Relaxed structures from a DFT study of these cases:
- an antiparallel bilayer of SnS2 in AbC AcB stacking; at +4% biaxial strain, sites lettered from the bottom, anions in capitals
- an antiparallel bilayer of SnS2 midway between AbC AcB and AbC BaC stacking; at +4% biaxial strain, sites lettered from the bottom, anions in capitals
- an antiparallel bilayer of SnS2 in AbC CbA stacking; at +4% biaxial strain, sites lettered from the bottom, anions in capitals
- an antiparallel bilayer of SnS2 sliding from AbC AcB to AbC BaC stacking; at +4% biaxial strain, sites lettered from the bottom, anions in capitals
- an antiparallel bilayer of SnS2 with its upper layer shifted 1/6 of the cell's long diagonal from AbC CbA stacking; at +4% biaxial strain, sites lettered from the bottom, anions in capitals
- an antiparallel bilayer of SnS2 with its upper layer shifted 5/12 of the cell's long diagonal from AbC CbA stacking; at +4% biaxial strain, sites lettered from the bottom, anions in capitals

They can include metastable forms, forms that only their symmetry keeps from distorting, and reference structures, such as a clean host or a free molecule. Many lattices were held, and may come from another functional.

A free-standing sheet (2 S and 1 Sn atoms), relaxed in r2SCAN+rVV10:
3
Lattice="3.2921 -1.9007 0 3.2921 1.9007 0 0 0 17" pbc="T T F"
S 0 0 7.084
Sn 2.195 0 8.5
S 4.389 0 9.916

A free-standing sheet (4 S and 2 Sn atoms), relaxed in r2SCAN+rVV10:
6
Lattice="3.2921 -1.9007 0 3.2921 1.9007 0 0 0 23" pbc="T T F"
S 0 0 6.752
Sn 2.195 0 8.168
S 4.389 0 9.585
S 4.389 0 13.415
Sn 2.195 0 14.832
S 0 0 16.248

A free-standing sheet (4 S and 2 Sn atoms), relaxed in r2SCAN+rVV10 with the layers' lateral shift held:
6
Lattice="3.2921 -1.9007 0 3.2921 1.9007 0 0 0 23" pbc="T T F"
S 0.006 0 6.926
Sn 2.199 0 8.342
S 4.379 0 9.758
S 5.495 0 13.242
Sn 3.289 0 14.658
S 1.093 0 16.074

A free-standing sheet (4 S and 2 Sn atoms), relaxed in r2SCAN+rVV10:
6
Lattice="3.2921 -1.9007 0 3.2921 1.9007 0 0 0 23" pbc="T T F"
S 0 0 7.181
Sn 2.195 0 8.598
S 4.389 0 10.014
S 0 0 12.987
Sn 4.389 0 14.403
S 2.195 0 15.818

A free-standing sheet (4 S and 2 Sn atoms), relaxed in r2SCAN+rVV10 with the layers' lateral shift held:
6
Lattice="3.2921 -1.9007 0 3.2921 1.9007 0 0 0 23" pbc="T T F"
S 6.579 0 7.138
Sn 2.191 0 8.555
S 4.399 0 9.971
S 0.548 0 13.03
Sn 4.939 0 14.446
S 2.744 0 15.861

A free-standing sheet (4 S and 2 Sn atoms), relaxed in r2SCAN+rVV10 with the layers' lateral shift held:
6
Lattice="3.2921 -1.9007 0 3.2921 1.9007 0 0 0 23" pbc="T T F"
S 6.581 0 7.102
Sn 2.193 0 8.518
S 4.395 0 9.934
S 1.103 0 13.066
Sn 5.485 0 14.482
S 3.289 0 15.898

A free-standing sheet (2 S and 1 Sn atoms), relaxed in r2SCAN+rVV10:
3
Lattice="3.269 -1.9007 0 3.269 1.9007 0 0 0 17" pbc="T T F"
S 0.001 0 7.079
Sn 2.179 0 8.5
S 4.358 0 9.921

A free-standing sheet (2 S and 1 Sn atoms), relaxed in r2SCAN+rVV10:
3
Lattice="3.3151 -1.9007 0 3.3151 1.9007 0 0 0 17" pbc="T T F"
S 6.629 0 7.089
Sn 2.21 0 8.5
S 4.421 0 9.911

A free-standing sheet (2 S and 1 Sn atoms), relaxed in rev-vdW-DF2:
3
Lattice="3.311 -1.9116 0 3.311 1.9116 0 0 0 17" pbc="T T F"
S 0 0 7.064
Sn 2.207 0 8.5
S 4.415 0 9.936

A free-standing sheet (4 S and 2 Sn atoms), relaxed in rev-vdW-DF2:
6
Lattice="3.311 -1.9116 0 3.311 1.9116 0 0 0 23" pbc="T T F"
S 0 0 6.761
Sn 2.207 0 8.197
S 4.415 0 9.634
S 4.415 0 13.366
Sn 2.207 0 14.803
S 0 0 16.239

A free-standing sheet (4 S and 2 Sn atoms), relaxed in rev-vdW-DF2 with the layers' lateral shift held:
6
Lattice="3.311 -1.9116 0 3.311 1.9116 0 0 0 23" pbc="T T F"
S 0.009 0 6.936
Sn 2.213 0 8.373
S 4.4 0 9.811
S 5.529 0 13.19
Sn 3.306 0 14.627
S 1.098 0 16.063

A free-standing sheet (4 S and 2 Sn atoms), relaxed in rev-vdW-DF2:
6
Lattice="3.311 -1.9116 0 3.311 1.9116 0 0 0 23" pbc="T T F"
S 0 0 7.217
Sn 2.207 0 8.654
S 4.415 0 10.091
S 0 0 12.908
Sn 4.415 0 14.348
S 2.207 0 15.782

A free-standing sheet (4 S and 2 Sn atoms), relaxed in rev-vdW-DF2 with the layers' lateral shift held:
6
Lattice="3.311 -1.9116 0 3.311 1.9116 0 0 0 23" pbc="T T F"
S 6.614 0 7.17
Sn 2.202 0 8.607
S 4.428 0 10.045
S 0.551 0 12.955
Sn 4.967 0 14.394
S 2.759 0 15.828

A free-standing sheet (4 S and 2 Sn atoms), relaxed in rev-vdW-DF2 with the layers' lateral shift held:
6
Lattice="3.311 -1.9116 0 3.311 1.9116 0 0 0 23" pbc="T T F"
S 6.617 0 7.132
Sn 2.205 0 8.568
S 4.423 0 10.006
S 1.112 0 12.994
Sn 5.516 0 14.432
S 3.306 0 15.868

A free-standing sheet (2 S and 1 Sn atoms), relaxed in rev-vdW-DF2:
3
Lattice="3.2878 -1.9116 0 3.2878 1.9116 0 0 0 17" pbc="T T F"
S 0.001 0 7.06
Sn 2.192 0 8.5
S 4.383 0 9.94

A free-standing sheet (2 S and 1 Sn atoms), relaxed in rev-vdW-DF2:
3
Lattice="3.3341 -1.9116 0 3.3341 1.9116 0 0 0 17" pbc="T T F"
S 6.667 0 7.069
Sn 2.223 0 8.5
S 4.447 0 9.931

A free-standing sheet (2 S and 1 Sn atoms), relaxed in optB86b-vdW:
3
Lattice="3.3049 -1.9081 0 3.3049 1.9081 0 0 0 17" pbc="T T F"
S 0 0 7.064
Sn 2.203 0 8.5
S 4.407 0 9.936

A free-standing sheet (4 S and 2 Sn atoms), relaxed in optB86b-vdW:
6
Lattice="3.3049 -1.9081 0 3.3049 1.9081 0 0 0 23" pbc="T T F"
S 0 0 6.762
Sn 2.203 0 8.198
S 4.407 0 9.636
S 4.407 0 13.364
Sn 2.203 0 14.802
S 0 0 16.238

A free-standing sheet (4 S and 2 Sn atoms), relaxed in optB86b-vdW with the layers' lateral shift held:
6
Lattice="3.3049 -1.9081 0 3.3049 1.9081 0 0 0 23" pbc="T T F"
S 0.009 0 6.934
Sn 2.209 0 8.371
S 4.392 0 9.809
S 5.519 0 13.191
Sn 3.3 0 14.629
S 1.095 0 16.065

A free-standing sheet (4 S and 2 Sn atoms), relaxed in optB86b-vdW:
6
Lattice="3.3049 -1.9081 0 3.3049 1.9081 0 0 0 23" pbc="T T F"
S 0 0 7.212
Sn 2.203 0 8.649
S 4.407 0 10.087
S 0 0 12.913
Sn 4.407 0 14.353
S 2.203 0 15.787

A free-standing sheet (4 S and 2 Sn atoms), relaxed in optB86b-vdW with the layers' lateral shift held:
6
Lattice="3.3049 -1.9081 0 3.3049 1.9081 0 0 0 23" pbc="T T F"
S 6.602 0 7.163
Sn 2.198 0 8.599
S 4.419 0 10.038
S 0.55 0 12.962
Sn 4.958 0 14.401
S 2.754 0 15.836

A free-standing sheet (4 S and 2 Sn atoms), relaxed in optB86b-vdW with the layers' lateral shift held:
6
Lattice="3.3049 -1.9081 0 3.3049 1.9081 0 0 0 23" pbc="T T F"
S 6.605 0 7.126
Sn 2.201 0 8.562
S 4.414 0 10.001
S 1.109 0 12.999
Sn 5.506 0 14.438
S 3.3 0 15.874

A free-standing sheet (2 S and 1 Sn atoms), relaxed in optB86b-vdW:
3
Lattice="3.2818 -1.9081 0 3.2818 1.9081 0 0 0 17" pbc="T T F"
S 0.001 0 7.059
Sn 2.188 0 8.5
S 4.375 0 9.941

A free-standing sheet (2 S and 1 Sn atoms), relaxed in optB86b-vdW:
3
Lattice="3.328 -1.9081 0 3.328 1.9081 0 0 0 17" pbc="T T F"
S 6.655 0 7.069
Sn 2.219 0 8.5
S 4.438 0 9.931

A free-standing sheet (2 S and 1 Sn atoms), relaxed in LDA:
3
Lattice="3.2597 -1.882 0 3.2597 1.882 0 0 0 17" pbc="T T F"
S 0 0 7.084
Sn 2.173 0 8.5
S 4.346 0 9.916

A free-standing sheet (4 S and 2 Sn atoms), relaxed in LDA:
6
Lattice="3.2597 -1.882 0 3.2597 1.882 0 0 0 23" pbc="T T F"
S 0 0 6.824
Sn 2.173 0 8.241
S 4.346 0 9.659
S 4.346 0 13.341
Sn 2.173 0 14.759
S 0 0 16.176

A free-standing sheet (4 S and 2 Sn atoms), relaxed in LDA with the layers' lateral shift held:
6
Lattice="3.2597 -1.882 0 3.2597 1.882 0 0 0 23" pbc="T T F"
S 0.008 0 7.015
Sn 2.178 0 8.431
S 4.334 0 9.85
S 5.442 0 13.15
Sn 3.256 0 14.569
S 1.082 0 15.985

A free-standing sheet (4 S and 2 Sn atoms), relaxed in LDA:
6
Lattice="3.2597 -1.882 0 3.2597 1.882 0 0 0 23" pbc="T T F"
S 0 0 7.341
Sn 2.173 0 8.758
S 4.346 0 10.18
S 0 0 12.819
Sn 4.346 0 14.244
S 2.173 0 15.657

A free-standing sheet (4 S and 2 Sn atoms), relaxed in LDA with the layers' lateral shift held:
6
Lattice="3.2597 -1.882 0 3.2597 1.882 0 0 0 23" pbc="T T F"
S 6.509 0 7.292
Sn 2.168 0 8.709
S 4.362 0 10.132
S 0.543 0 12.869
Sn 4.89 0 14.292
S 2.716 0 15.706

A free-standing sheet (4 S and 2 Sn atoms), relaxed in LDA with the layers' lateral shift held:
6
Lattice="3.2597 -1.882 0 3.2597 1.882 0 0 0 23" pbc="T T F"
S 6.512 0 7.247
Sn 2.17 0 8.662
S 4.356 0 10.085
S 1.096 0 12.915
Sn 5.43 0 14.338
S 3.253 0 15.753

A free-standing sheet (2 S and 1 Sn atoms), relaxed in LDA:
3
Lattice="3.2368 -1.882 0 3.2368 1.882 0 0 0 17" pbc="T T F"
S 0 0 7.079
Sn 2.158 0 8.5
S 4.316 0 9.921

A free-standing sheet (2 S and 1 Sn atoms), relaxed in LDA:
3
Lattice="3.2825 -1.882 0 3.2825 1.882 0 0 0 17" pbc="T T F"
S 0 0 7.089
Sn 2.188 0 8.5
S 4.377 0 9.911

A free-standing sheet (4 S and 2 Sn atoms), relaxed in r2SCAN+rVV10 with the layers' lateral shift held:
6
Lattice="3.2921 -1.9007 0 3.2921 1.9007 0 0 0 23" pbc="T T F"
S 3.29 1.893 7.029
Sn 2.193 -0.004 8.445
S 4.393 0.012 9.861
S 1.101 0.464 13.139
Sn 5.485 0.48 14.555
S 3.29 0.482 15.971
